Relaxed point defects in GaNZnO (Pmn21)

Each is one defect in a periodic cell, named by the atoms that it adds and removes. Nearby atoms may have rearranged, and its site needn't be the most stable one. Unless it was free, the lattice is the bulk crystal's, which may come from another functional.

O in place of one Ga atom (Ga15N16O17Zn16, charge -1), loosely relaxed in r2SCAN:
64
Lattice="-6.3939 5.5647 5.2076 -6.3939 5.5647 -5.2076 -6.3939 -5.5647 5.2076" pbc="T T T"
Ga -8.128 5.087 -2.565
N -7.993 5.131 -0.664
O -9.552 2.262 -0.581
O -6.391 2.268 -0.566
O -3.22 2.261 -0.589
N -11.156 5.195 -0.647
O -9.55 7.766 -0.555
Ga -9.593 0.391 -0.057
Zn -4.797 3.373 -0.071
Ga -6.379 0.427 0.005
Zn -11.173 3.294 -0.019
Zn -11.188 8.854 -0.032
Ga -3.246 0.466 0.068
Zn -7.985 3.298 0.062
Ga -9.565 5.966 0.064
N -13.004 0.289 1.733
N -9.615 0.424 1.876
N -6.421 0.403 1.926
O -4.821 3.306 1.938
N -12.774 5.957 1.91
N -3.27 0.428 1.972
O -14.428 3.31 2.005
O -11.215 3.284 2.032
N -9.534 5.932 2.009
O -11.206 8.827 2.014
O -7.981 3.366 2.122
O -14.423 8.83 2.071
Ga -11.249 -0.432 2.408
Zn -12.85 2.201 2.463
Ga -8.029 -0.432 2.581
Ga -4.844 -0.435 2.645
Zn -9.593 2.26 2.589
Zn -6.383 2.258 2.599
Zn -3.243 2.29 2.635
Ga -11.184 5.127 2.61
Ga -14.396 5.153 2.575
Zn -12.803 7.799 2.619
Zn -9.578 7.826 2.59
Ga -7.885 5.203 2.745
O -6.389 -2.885 4.45
N -11.237 -0.353 4.379
N -8.036 -0.357 4.494
O -12.798 2.23 4.525
N -17.411 5.021 4.461
N -14.327 5.177 4.492
N -11.173 5.164 4.529
O -6.394 2.225 4.624
O -9.582 2.306 4.611
N -7.943 5.189 4.807
Ga -9.63 0.447 5.14
Zn -14.388 3.32 5.141
Zn -8.003 -2.238 5.172
Ga -12.798 0.423 5.194
Ga -6.406 0.385 5.194
Zn -11.223 3.298 5.168
Zn -7.945 3.259 5.267
O -6.945 -5.069 5.492
N -12.753 0.423 7.119
N -9.592 0.408 7.058
O -14.419 3.319 7.159
O -11.174 3.331 7.174
Ga -11.16 -0.43 7.843
Zn -9.648 2.225 7.813
Zn -12.783 2.263 7.828

O in place of one Ga atom (Ga15N16O17Zn16, charge -3), loosely relaxed in r2SCAN:
64
Lattice="-6.3939 5.5647 5.2076 -6.3939 5.5647 -5.2076 -6.3939 -5.5647 5.2076" pbc="T T T"
Ga -7.967 5.216 -2.621
N -11.178 5.177 -0.677
N -8.01 5.162 -0.678
O -9.605 2.275 -0.614
O -6.439 2.269 -0.591
O -3.224 2.257 -0.565
O -9.507 7.785 -0.616
Ga -3.291 0.407 0.01
Ga -9.692 0.472 0.047
Ga -6.509 0.453 0.042
Zn -11.205 3.303 0.004
Zn -8.021 3.333 -0.018
Zn -4.832 3.291 -0.024
Ga -12.803 5.926 0.02
Ga -9.584 5.977 0.006
Zn -11.098 8.762 0.053
N -3.224 0.43 1.928
N -12.788 5.971 1.94
N -9.591 6.036 1.897
N -6.425 0.438 1.962
N -9.605 0.48 1.958
O -7.931 3.319 1.963
O -4.794 3.298 1.983
O -14.39 3.363 2.04
O -11.143 3.376 2.042
O -14.342 8.909 2.045
O -11.169 8.895 2.049
N -12.793 0.464 2.082
Zn -12.75 2.292 2.527
Ga -11.232 -0.351 2.606
Ga -8.024 -0.393 2.628
Ga -4.813 -0.405 2.616
Zn -3.175 2.284 2.581
Ga -14.402 5.185 2.636
Zn -12.772 7.834 2.595
Zn -9.552 7.847 2.628
Zn -6.39 2.298 2.656
Zn -9.524 2.368 2.707
Ga -11.147 5.196 2.654
Ga -7.941 5.176 2.671
N -8.657 4.789 4.304
N -17.393 4.945 4.414
O -6.384 -3.074 4.538
N -11.189 -0.438 4.549
N -8.019 -0.414 4.54
O -6.121 4.935 4.528
O -12.77 2.312 4.647
N -14.482 5.201 4.556
N -11.364 5.227 4.556
O -9.633 2.186 4.657
O -6.32 2.17 4.666
Ga -12.791 0.458 5.149
Zn -11.099 3.362 5.148
Zn -7.974 -2.3 5.198
Ga -9.604 0.416 5.209
Zn -14.357 3.336 5.195
Zn -7.601 3.589 5.261
N -12.78 0.435 7.083
N -9.579 0.439 7.121
O -14.393 3.352 7.216
O -11.173 3.353 7.198
Ga -11.187 -0.417 7.75
Zn -9.579 2.31 7.742
Zn -12.76 2.244 7.866

O in place of one Ga atom (Ga15N16O17Zn16, charge -2, atomic moments summing to 0.8 μB), loosely relaxed in r2SCAN:
64
Lattice="-6.3939 5.5647 5.2076 -6.3939 5.5647 -5.2076 -6.3939 -5.5647 5.2076" pbc="T T T"
Ga -7.987 5.18 -2.64
N -11.188 5.189 -0.702
N -8.01 5.152 -0.692
O -9.601 2.268 -0.607
O -6.407 2.267 -0.593
O -3.222 2.272 -0.572
O -9.505 7.792 -0.63
Ga -6.455 0.44 0.009
Ga -3.24 0.42 -0.014
Ga -9.623 0.465 0.026
Zn -11.213 3.316 -0.013
Zn -8.007 3.316 -0.035
Zn -4.807 3.312 -0.004
Ga -9.59 5.977 -0.027
Zn -11.092 8.748 0.038
N -9.606 0.443 1.937
N -6.421 0.42 1.928
N -3.224 0.417 1.91
N -12.803 5.988 1.913
N -9.623 6.027 1.871
O -7.969 3.3 1.955
O -4.8 3.318 2.019
O -14.395 3.356 2.022
O -11.155 3.362 2.029
O -14.375 8.882 2.034
O -11.167 8.882 2.039
N -12.792 0.451 2.122
Zn -12.768 2.299 2.522
Ga -11.219 -0.388 2.604
Ga -8.015 -0.407 2.617
Ga -4.814 -0.417 2.59
Zn -6.401 2.276 2.602
Zn -3.18 2.27 2.564
Ga -14.401 5.174 2.609
Ga -11.182 5.187 2.616
Ga -8.027 5.158 2.589
Zn -12.778 7.842 2.593
Zn -9.557 7.838 2.624
Zn -9.561 2.31 2.658
N -8.394 4.958 4.356
N -11.186 -0.417 4.548
N -8.016 -0.388 4.532
N -17.483 5.003 4.505
N -14.44 5.184 4.529
N -11.294 5.203 4.526
O -6.378 -3.099 4.553
O -6.338 2.231 4.623
O -12.765 2.288 4.627
O -9.579 2.228 4.654
O -18.767 5.209 5.091
Zn -7.961 -2.283 5.181
Ga -12.799 0.44 5.159
Ga -9.604 0.426 5.216
Ga -6.403 0.4 5.198
Zn -14.346 3.323 5.193
Zn -11.13 3.338 5.159
Zn -7.79 3.439 5.233
N -12.815 0.415 7.104
N -9.608 0.421 7.142
O -14.397 3.34 7.207
O -11.191 3.331 7.192
Ga -11.225 -0.394 7.784
Zn -9.607 2.292 7.772
Zn -12.79 2.237 7.878

N in place of one Zn atom (Ga16N17O16Zn15, charge +1), loosely relaxed in r2SCAN:
64
Lattice="-6.3939 5.5647 5.2076 -6.3939 5.5647 -5.2076 -6.3939 -5.5647 5.2076" pbc="T T T"
Zn -9.559 7.848 -2.601
Ga -8.289 4.995 -2.468
N -11.187 5.18 -0.708
O -9.582 2.252 -0.603
O -6.393 2.253 -0.585
O -3.205 2.252 -0.603
N -7.993 5.14 -0.646
O -9.604 7.819 -0.581
Ga -9.566 0.432 -0.024
Ga -6.392 0.4 -0.037
Ga -3.22 0.431 -0.023
Zn -11.186 3.325 -0.009
Zn -7.992 3.262 0.039
Zn -4.794 3.262 0.039
Ga -9.62 6.005 0.023
Zn -11.196 8.858 -0.026
N -9.575 0.428 1.903
N -6.393 0.426 1.883
N -3.211 0.428 1.905
O -14.547 3.383 1.92
O -11.028 3.382 1.919
N -12.787 5.975 1.91
N -9.595 5.993 1.924
N -12.785 0.808 2.039
O -7.978 3.293 2.036
O -4.809 3.293 2.037
O -14.354 8.901 2.014
O -11.222 8.902 2.013
N -12.787 1.86 2.482
Ga -7.951 -0.399 2.592
Ga -4.836 -0.398 2.592
Zn -9.621 2.282 2.605
Zn -6.393 2.253 2.607
Ga -14.375 5.114 2.578
Ga -11.199 5.113 2.578
Ga -8.035 5.113 2.572
Zn -12.787 7.793 2.619
Zn -9.568 7.813 2.597
Ga -10.891 -0.569 2.739
O -6.393 -3.264 4.536
N -7.994 -0.386 4.5
N -17.565 5.157 4.533
N -14.39 5.155 4.504
N -11.183 5.155 4.504
N -8.008 5.157 4.534
N -11.188 -0.424 4.562
O -9.578 2.254 4.625
O -6.394 2.257 4.632
Ga -6.393 -5.083 4.759
O -12.788 2.227 4.964
Zn -14.377 3.301 5.149
Zn -11.198 3.301 5.149
Zn -7.995 -2.241 5.199
Ga -9.56 0.44 5.23
Ga -6.394 0.412 5.205
Zn -7.986 3.293 5.182
Ga -12.787 0.411 5.266
N -9.585 0.429 7.131
N -12.787 0.359 7.204
O -14.427 3.35 7.227
O -11.148 3.351 7.227
Zn -12.787 2.313 7.633
Ga -11.145 -0.451 7.778
Zn -9.613 2.248 7.805

N in place of one Zn atom (Ga16N17O16Zn15, charge -1), loosely relaxed in r2SCAN:
64
Lattice="-6.3939 5.5647 5.2076 -6.3939 5.5647 -5.2076 -6.3939 -5.5647 5.2076" pbc="T T T"
Ga -7.797 5.014 -2.553
Zn -9.536 7.772 -2.613
N -11.18 5.204 -0.696
O -9.594 2.22 -0.57
O -6.393 2.232 -0.566
O -3.193 2.22 -0.57
N -7.986 5.125 -0.627
O -9.597 7.815 -0.589
Ga -9.606 0.401 0.039
Ga -6.393 0.391 -0.001
Ga -3.18 0.4 0.038
Zn -11.178 3.339 -0.047
Zn -8.005 3.264 0.032
Zn -4.781 3.264 0.033
Ga -12.788 5.974 0.007
Ga -9.577 5.987 0.011
Zn -11.191 8.851 0.023
N -12.787 1.334 1.604
N -6.393 0.38 1.92
O -14.668 3.448 1.878
O -10.908 3.447 1.88
N -12.786 5.92 1.925
N -9.559 5.997 1.931
N -9.726 0.342 1.955
N -3.061 0.343 1.954
O -14.396 8.762 2.03
O -11.178 8.761 2.029
O -7.978 3.246 2.053
O -4.808 3.246 2.053
N -12.789 2.226 2.342
Ga -8.042 -0.408 2.604
Ga -4.744 -0.409 2.604
Zn -9.644 2.207 2.595
Zn -6.393 2.217 2.629
Ga -14.414 5.138 2.592
Ga -11.16 5.138 2.593
Ga -8.025 5.076 2.6
Zn -12.787 7.755 2.615
Zn -9.55 7.816 2.623
Ga -11.382 -0.551 2.655
O -6.393 -3.196 4.419
N -8 -0.361 4.511
N -17.59 5.145 4.547
N -7.984 5.144 4.547
N -14.403 5.161 4.527
N -11.171 5.162 4.527
N -11.194 -0.44 4.582
O -9.584 2.251 4.618
O -6.393 2.251 4.648
Ga -6.393 -5.019 4.842
O -12.787 2.226 5.105
Zn -8.003 -2.226 5.16
Ga -9.602 0.423 5.218
Zn -14.385 3.296 5.152
Zn -11.191 3.296 5.152
Zn -7.99 3.286 5.231
Ga -12.787 0.371 5.292
N -9.621 0.433 7.138
N -12.787 0.317 7.231
O -14.436 3.353 7.222
O -11.138 3.353 7.222
Zn -12.787 2.293 7.536
Ga -11.155 -0.489 7.808
Zn -9.63 2.252 7.831

N in place of one Zn atom (Ga16N17O16Zn15, charge -3), loosely relaxed in r2SCAN:
64
Lattice="-6.3939 5.5647 5.2076 -6.3939 5.5647 -5.2076 -6.3939 -5.5647 5.2076" pbc="T T T"
Ga -8.039 4.966 -2.581
N -8.071 4.996 -0.662
N -11.216 5.22 -0.691
O -9.62 2.244 -0.582
O -3.212 2.246 -0.619
O -6.384 2.259 -0.588
O -9.498 7.786 -0.579
Zn -11.12 8.84 -0.134
Ga -9.627 0.426 -0.028
Ga -6.391 0.424 -0.034
Ga -3.179 0.44 0.002
Zn -11.254 3.328 -0.049
Ga -9.581 5.949 0.009
Ga -12.799 6.018 0.013
Zn -8.008 3.23 0.098
Zn -4.754 3.312 0.103
O -14.675 3.566 1.755
N -9.606 0.418 1.889
N -6.393 0.426 1.885
N -3.133 0.389 1.909
O -11.073 3.435 1.875
N -12.795 5.996 1.927
N -9.584 5.988 1.922
O -11.171 8.833 1.936
N -12.817 0.207 1.95
O -4.861 3.313 2.043
O -14.399 8.742 1.963
O -8.071 -2.168 2.112
O -4.746 -2.145 2.093
O -8.045 3.251 2.096
Ga -14.438 5.186 2.549
Ga -11.148 -0.484 2.586
Ga -7.996 -0.342 2.605
Ga -4.764 -0.311 2.607
Zn -9.77 2.258 2.591
Zn -6.376 2.278 2.585
Ga -11.192 5.131 2.571
Ga -7.977 5.131 2.563
Zn -12.753 7.833 2.603
Zn -9.59 7.815 2.595
Zn -14.916 1.993 2.754
N -13.027 1.325 2.991
O -6.409 -3.324 4.529
N -11.155 -0.459 4.493
N -7.997 -0.315 4.504
N -17.605 5.161 4.504
N -14.406 5.203 4.487
N -11.176 5.193 4.503
N -7.991 5.164 4.504
O -9.623 2.269 4.614
O -6.387 2.274 4.621
Ga -12.828 0.555 4.862
Zn -7.975 -2.229 5.089
Ga -6.406 -5.108 5.213
Ga -9.625 0.429 5.213
Zn -8.002 3.307 5.15
Zn -11.173 3.363 5.205
Zn -14.421 3.396 5.251
O -12.801 2.413 5.371
N -12.819 0.316 7.013
N -9.66 0.479 7.124
Zn -12.79 2.238 7.51
Ga -11.242 -0.442 7.753
Zn -9.656 2.278 7.829

N in place of one Zn atom (Ga16N17O16Zn15, charge -2, atomic moments summing to 0.7 μB), loosely relaxed in r2SCAN:
64
Lattice="-6.3939 5.5647 5.2076 -6.3939 5.5647 -5.2076 -6.3939 -5.5647 5.2076" pbc="T T T"
Ga -8.095 4.97 -2.58
Zn -8.802 7.609 -2.516
N -8.057 5.038 -0.668
N -11.213 5.196 -0.684
O -9.611 2.264 -0.577
O -6.374 2.268 -0.583
O -3.209 2.253 -0.613
O -9.51 7.79 -0.59
Zn -11.13 8.85 -0.115
Ga -9.618 0.439 -0.024
Ga -6.392 0.426 -0.031
Ga -3.198 0.437 -0.018
Zn -11.258 3.316 -0.005
Ga -12.797 6.016 0.01
Ga -9.598 5.957 0.015
Zn -7.993 3.244 0.075
Zn -4.753 3.323 0.093
O -14.539 3.537 1.782
N -9.586 0.427 1.89
N -6.392 0.429 1.887
N -3.172 0.368 1.894
O -11.126 3.365 1.939
N -12.784 6.005 1.923
N -9.593 5.973 1.924
O -11.167 8.858 1.948
N -12.785 0.297 1.951
O -4.795 3.306 2.05
O -14.37 8.779 1.972
O -8.061 -2.179 2.092
O -4.742 -2.17 2.077
O -8.011 3.266 2.072
Ga -11.114 -0.473 2.59
Ga -7.988 -0.35 2.602
Ga -4.795 -0.349 2.61
Zn -9.695 2.273 2.584
Zn -6.343 2.282 2.578
Ga -11.204 5.106 2.573
Ga -7.981 5.133 2.568
Ga -14.417 5.185 2.552
Zn -12.733 7.83 2.611
Zn -9.586 7.812 2.593
N -13.214 1.209 2.945
O -6.406 -3.314 4.509
N -11.169 -0.428 4.494
N -7.997 -0.319 4.502
N -17.609 5.172 4.523
N -14.407 5.205 4.489
N -11.186 5.186 4.5
N -7.999 5.166 4.505
O -9.604 2.273 4.613
O -6.378 2.274 4.614
Ga -12.819 0.517 4.978
Zn -7.971 -2.222 5.09
Zn -7.987 3.306 5.147
Ga -6.42 -5.091 5.171
Ga -9.614 0.438 5.212
Zn -14.405 3.39 5.233
Zn -11.161 3.356 5.202
O -12.791 2.385 5.299
N -12.807 0.316 7.041
N -9.642 0.47 7.125
Zn -12.786 2.246 7.521
Ga -11.22 -0.444 7.772
Zn -9.637 2.274 7.833

N in place of one Ga atom (Ga15N17O16Zn16, charge +2), loosely relaxed in r2SCAN:
64
Lattice="-6.3939 5.5647 5.2076 -6.3939 5.5647 -5.2076 -6.3939 -5.5647 5.2076" pbc="T T T"
N -6.393 5.439 -5.083
Ga -8.047 5.095 -2.66
N -7.961 5.169 -0.751
N -11.156 5.22 -0.679
O -9.601 2.264 -0.593
O -6.393 2.261 -0.554
O -3.185 2.263 -0.594
O -9.578 7.846 -0.572
Zn -11.219 3.343 -0.053
Ga -6.393 0.417 -0.001
Ga -9.601 0.495 0.047
Ga -3.187 0.496 0.048
Zn -7.991 3.32 0
Zn -4.795 3.32 0
Ga -12.786 5.965 0.006
Ga -9.549 5.988 0.006
Zn -11.185 8.738 0.038
N -12.784 0.156 1.459
N -9.594 0.435 1.927
N -6.393 0.409 1.916
N -3.191 0.435 1.927
N -12.785 5.953 1.934
O -14.406 3.306 1.996
O -11.166 3.306 1.996
N -9.529 5.954 1.968
O -14.382 8.844 2.015
O -11.191 8.844 2.014
O -7.971 3.359 2.073
O -4.814 3.359 2.073
Zn -12.786 2.292 2.379
Ga -11.13 -0.47 2.55
Ga -7.985 -0.41 2.607
Ga -4.8 -0.409 2.607
Zn -6.392 2.247 2.587
Zn -9.582 2.289 2.608
Zn -3.201 2.289 2.608
Ga -14.406 5.141 2.596
Ga -11.165 5.14 2.596
Ga -7.886 5.186 2.596
Zn -12.785 7.788 2.646
Zn -9.539 7.832 2.588
O -12.787 2.237 4.437
N -11.217 -0.396 4.459
N -8.021 -0.345 4.529
N -14.445 5.173 4.521
N -11.127 5.173 4.521
O -6.392 -3.158 4.609
O -9.601 2.281 4.636
O -6.392 2.259 4.621
N -17.989 5.211 4.702
N -7.579 5.212 4.7
Zn -7.96 -2.222 5.154
Ga -9.628 0.423 5.214
Ga -12.786 0.462 5.154
Zn -7.993 3.169 5.249
Zn -14.339 3.308 5.173
Zn -11.234 3.307 5.174
N -12.785 0.504 7.075
N -9.648 0.389 7.175
O -14.388 3.343 7.188
O -11.184 3.342 7.188
Ga -11.29 -0.378 7.806
Zn -9.639 2.266 7.797
Zn -12.786 2.321 7.896

N in place of one Ga atom (Ga15N17O16Zn16, charge -2), loosely relaxed in r2SCAN:
64
Lattice="-6.3939 5.5647 5.2076 -6.3939 5.5647 -5.2076 -6.3939 -5.5647 5.2076" pbc="T T T"
Ga -7.911 5.159 -2.813
N -7.961 5.212 -0.824
N -11.146 5.15 -0.684
O -3.252 2.246 -0.589
O -9.551 2.259 -0.593
O -6.41 2.259 -0.567
O -9.637 7.871 -0.596
Zn -7.997 3.375 -0.072
Ga -9.578 6.001 -0.068
Ga -6.426 0.42 0.018
Ga -3.21 0.382 -0.045
Zn -11.261 3.14 -0.005
Ga -9.579 0.463 0.082
Zn -4.816 3.295 0.053
Zn -11.275 8.899 0.059
N -12.113 0.723 0.328
N -12.571 0.35 1.695
N -6.377 0.386 1.944
N -3.19 0.415 1.886
O -7.969 3.301 1.939
N -12.81 5.95 1.917
N -9.596 5.974 1.851
N -9.517 0.422 1.984
O -14.375 3.284 2.033
O -11.164 3.315 2.036
O -14.372 8.837 2.013
O -4.817 3.351 2.099
O -11.173 8.843 2.082
Zn -12.741 2.201 2.492
Ga -4.773 -0.463 2.613
Ga -11.096 -0.441 2.634
Zn -9.549 2.284 2.632
Zn -6.399 2.25 2.612
Zn -3.214 2.253 2.593
Ga -14.412 5.139 2.613
Ga -8.029 5.134 2.634
Ga -11.185 5.155 2.581
Zn -12.783 7.803 2.608
Zn -9.556 7.794 2.587
Ga -7.957 -0.451 2.667
O -6.486 -2.603 4.261
N -8.212 4.99 4.446
N -11.201 -0.434 4.548
O -12.798 2.241 4.548
N -14.418 5.177 4.527
N -11.267 5.187 4.497
N -8.061 -0.34 4.581
O -6.392 2.204 4.638
O -9.644 2.214 4.652
N -17.672 5.268 4.827
Zn -14.394 3.309 5.147
Zn -11.19 3.328 5.136
Zn -8.065 -2.26 5.199
Ga -6.384 0.344 5.198
Ga -12.793 0.418 5.185
Zn -7.98 3.281 5.18
Ga -9.645 0.42 5.281
N -12.833 0.414 7.112
O -14.449 3.337 7.135
O -11.151 3.309 7.138
N -9.668 0.373 7.221
Zn -12.827 2.25 7.764
Zn -9.604 2.264 7.804
Ga -11.312 -0.369 7.987

N in place of one Ga atom (Ga15N17O16Zn16, charge +1, atomic moments summing to 0.8 μB), loosely relaxed in r2SCAN:
64
Lattice="-6.3939 5.5647 5.2076 -6.3939 5.5647 -5.2076 -6.3939 -5.5647 5.2076" pbc="T T T"
N -6.392 5.547 -5.097
Ga -8.014 5.091 -2.669
Zn -9.593 7.844 -2.6
N -11.154 5.216 -0.681
N -7.959 5.168 -0.748
O -9.598 2.268 -0.588
O -6.393 2.258 -0.557
O -3.188 2.268 -0.589
O -9.585 7.841 -0.57
Ga -6.392 0.416 -0.003
Ga -9.659 0.482 0.036
Ga -3.125 0.482 0.035
Zn -11.21 3.342 -0.046
Zn -7.991 3.321 0.004
Zn -4.795 3.32 0.004
Ga -12.786 5.964 0.006
Ga -9.549 5.99 0.005
Zn -11.2 8.789 0.018
N -12.785 0.214 1.506
N -9.603 0.426 1.926
N -6.392 0.408 1.916
N -3.18 0.425 1.926
N -12.785 5.942 1.937
O -14.401 3.303 2.003
O -11.171 3.303 2.003
N -9.527 5.948 1.965
O -14.388 8.829 2.022
O -11.184 8.828 2.022
O -7.973 3.361 2.073
O -4.812 3.36 2.073
Zn -12.786 2.214 2.324
Ga -11.163 -0.474 2.538
Ga -7.993 -0.41 2.603
Ga -4.792 -0.41 2.603
Zn -6.393 2.249 2.598
Zn -9.585 2.28 2.609
Ga -14.408 5.133 2.602
Ga -11.163 5.133 2.601
Ga -7.887 5.193 2.638
Zn -12.786 7.787 2.632
Zn -9.545 7.827 2.59
O -12.787 2.24 4.437
N -11.218 -0.397 4.459
N -8.024 -0.348 4.527
N -14.458 5.179 4.528
N -11.114 5.178 4.528
O -6.392 -3.127 4.593
O -6.393 2.236 4.623
O -9.594 2.277 4.639
N -17.947 5.185 4.699
N -7.623 5.186 4.7
Zn -7.968 -2.222 5.161
Ga -9.63 0.426 5.214
Ga -12.785 0.463 5.161
Zn -7.979 3.224 5.226
Zn -14.344 3.304 5.163
Zn -11.229 3.304 5.163
N -12.786 0.499 7.082
N -9.649 0.383 7.174
O -14.39 3.34 7.184
O -11.182 3.34 7.185
Ga -11.29 -0.372 7.845
Zn -9.632 2.262 7.798
Zn -12.787 2.32 7.887

N in place of one Ga atom (Ga15N17O16Zn16, charge -1, atomic moments summing to 0.8 μB), loosely relaxed in r2SCAN:
64
Lattice="-6.3939 5.5647 5.2076 -6.3939 5.5647 -5.2076 -6.3939 -5.5647 5.2076" pbc="T T T"
Ga -7.935 5.147 -2.783
N -7.954 5.214 -0.818
N -11.15 5.231 -0.71
O -9.584 2.263 -0.585
O -6.408 2.27 -0.563
O -3.245 2.261 -0.571
O -9.606 7.878 -0.598
Ga -3.207 0.39 -0.052
Zn -7.998 3.373 -0.067
Ga -9.559 6.024 -0.061
Ga -6.43 0.432 0.008
Zn -11.176 3.346 -0.03
Ga -9.573 0.467 0.075
Zn -4.814 3.305 0.063
Zn -11.233 8.834 0.066
N -12.352 0.449 0.246
N -12.569 0.28 1.65
N -6.381 0.404 1.93
N -3.178 0.427 1.88
O -7.976 3.306 1.942
N -12.815 5.953 1.912
N -9.597 5.97 1.858
N -9.535 0.426 1.974
O -14.378 3.288 2.028
O -11.163 3.305 2.007
O -14.373 8.843 2.019
O -4.82 3.376 2.127
O -11.16 8.813 2.077
Zn -12.752 2.195 2.439
Ga -11.079 -0.489 2.631
Ga -4.77 -0.429 2.586
Zn -9.552 2.288 2.638
Zn -6.412 2.259 2.607
Zn -3.212 2.264 2.589
Ga -14.411 5.132 2.606
Ga -8.031 5.132 2.64
Ga -11.192 5.152 2.577
Zn -12.785 7.797 2.62
Zn -9.54 7.787 2.615
Ga -7.959 -0.439 2.65
O -6.409 -2.749 4.405
N -11.205 -0.427 4.537
O -12.794 2.232 4.511
N -8.158 5.028 4.473
N -14.432 5.173 4.527
N -11.264 5.185 4.494
N -8.049 -0.346 4.564
O -6.4 2.237 4.631
O -9.65 2.217 4.653
N -17.722 5.225 4.831
Zn -11.21 3.328 5.141
Zn -8.033 -2.253 5.191
Ga -12.788 0.43 5.198
Ga -6.397 0.39 5.193
Zn -14.363 3.306 5.165
Zn -8.008 3.287 5.181
Ga -9.64 0.418 5.27
N -12.835 0.429 7.123
N -9.666 0.38 7.219
O -14.418 3.332 7.168
O -11.165 3.326 7.153
Zn -12.805 2.262 7.831
Zn -9.613 2.275 7.796
Ga -11.308 -0.351 7.968

Zn in place of one O atom (Ga16N16O15Zn17, charge +2), relaxed in r2SCAN:
64
Lattice="-6.3939 5.5647 5.2076 -6.3939 5.5647 -5.2076 -6.3939 -5.5647 5.2076" pbc="T T T"
Ga -8.011 5.122 -2.61
N -11.199 5.209 -0.706
N -7.994 5.172 -0.685
O -9.549 2.242 -0.634
O -6.4 2.224 -0.595
O -9.574 7.831 -0.571
O -3.24 2.211 -0.526
Zn -11.055 3.368 -0.161
Ga -6.407 0.406 0.011
Ga -3.222 0.36 0.009
Ga -9.63 0.454 -0.001
Zn -7.962 3.298 -0.014
Zn -4.839 3.284 0.017
Ga -12.795 5.977 0.03
Ga -9.599 5.987 0.008
Zn -11.256 8.837 -0.012
Zn -12.608 2.207 1.697
N -12.796 0.308 1.863
N -9.604 0.398 1.924
N -6.411 0.403 1.923
N -3.204 0.383 1.919
O -11.097 3.344 1.908
N -12.797 5.95 1.943
N -9.606 5.967 1.918
O -7.987 3.298 1.999
O -4.795 3.299 2.029
O -14.39 8.863 2.009
O -11.186 8.859 2.013
O -8.035 -2.254 2.231
O -14.281 3.228 2.215
Ga -11.192 -0.444 2.609
Ga -4.813 -0.408 2.589
Zn -3.237 2.228 2.575
Zn -9.572 2.257 2.604
Zn -6.399 2.256 2.599
Ga -14.39 5.146 2.62
Ga -11.196 5.137 2.602
Ga -8.022 5.122 2.579
Zn -12.797 7.815 2.592
Ga -7.995 -0.351 2.669
Zn -9.674 7.764 2.675
Zn -13.343 2.579 3.967
N -11.201 -0.428 4.53
N -17.571 5.12 4.509
N -11.226 5.102 4.528
N -8.045 5.103 4.491
N -8.005 -0.399 4.573
O -9.651 2.23 4.63
O -6.428 2.234 4.626
N -14.411 5.132 4.556
O -6.39 -3.344 4.752
Ga -6.426 -5.311 5.131
Zn -8.066 -2.27 5.061
Ga -12.78 0.379 5.237
Ga -9.613 0.403 5.227
Zn -11.224 3.26 5.229
Zn -8.034 3.261 5.194
Zn -14.811 3.53 5.583
N -9.589 0.372 7.136
N -12.796 0.404 7.152
O -11.218 3.295 7.244
Ga -11.185 -0.439 7.805
Zn -12.787 2.242 7.845
Zn -9.581 2.243 7.754

Zn in place of one O atom (Ga16N16O15Zn17, charge +4), loosely relaxed in r2SCAN:
64
Lattice="-6.3939 5.5647 5.2076 -6.3939 5.5647 -5.2076 -6.3939 -5.5647 5.2076" pbc="T T T"
Ga -8.026 4.974 -2.719
N -11.186 5.204 -0.687
N -7.972 5.317 -0.735
O -9.549 2.274 -0.62
O -6.411 2.257 -0.61
O -9.476 7.811 -0.613
O -3.2 2.247 -0.53
Zn -4.816 3.268 -0.065
Zn -11.087 3.362 -0.134
Ga -6.4 0.428 0.019
Ga -3.192 0.416 -0.004
Ga -9.604 0.475 0.02
Zn -7.985 3.272 -0.003
Ga -12.791 5.974 0.029
Zn -11.225 8.866 0.003
Ga -9.654 5.977 0.088
N -9.597 0.424 1.936
N -6.402 0.423 1.93
N -3.188 0.394 1.933
Zn -12.575 2.333 1.854
O -11.046 3.376 1.941
N -12.793 5.918 1.939
N -12.832 0.41 1.958
O -7.995 3.368 1.981
O -4.919 3.376 1.97
N -9.596 6.012 1.969
O -14.385 8.781 1.984
O -11.197 8.892 2.015
O -8.001 -2.236 2.136
O -14.371 3.188 2.159
Zn -3.456 2.282 2.368
Ga -11.183 -0.41 2.602
Ga -4.823 -0.391 2.62
Zn -9.542 2.269 2.607
Zn -6.459 2.265 2.599
Ga -14.377 5.113 2.638
Ga -11.188 5.157 2.624
Ga -8.026 5.161 2.64
Zn -12.758 7.772 2.58
Ga -7.992 -0.357 2.661
Zn -9.631 7.844 2.654
Zn -14.214 1.628 3.56
N -11.171 -0.411 4.52
N -8.008 5.117 4.55
N -14.393 5.18 4.548
N -11.202 5.155 4.542
N -7.992 -0.401 4.566
O -9.611 2.224 4.632
O -6.362 2.233 4.617
N -17.57 5.153 4.562
O -6.371 -3.318 4.747
Zn -8.023 -2.245 5.146
Ga -6.408 -5.216 5.18
Ga -9.581 0.4 5.245
Zn -7.957 3.241 5.156
Zn -10.912 3.439 5.333
Ga -12.722 0.074 5.384
Zn -14.699 3.559 5.476
N -9.583 0.342 7.15
N -12.793 0.437 7.197
O -11.177 3.311 7.266
Zn -9.585 2.185 7.796
Ga -11.175 -0.406 7.865
Zn -12.781 2.294 7.85
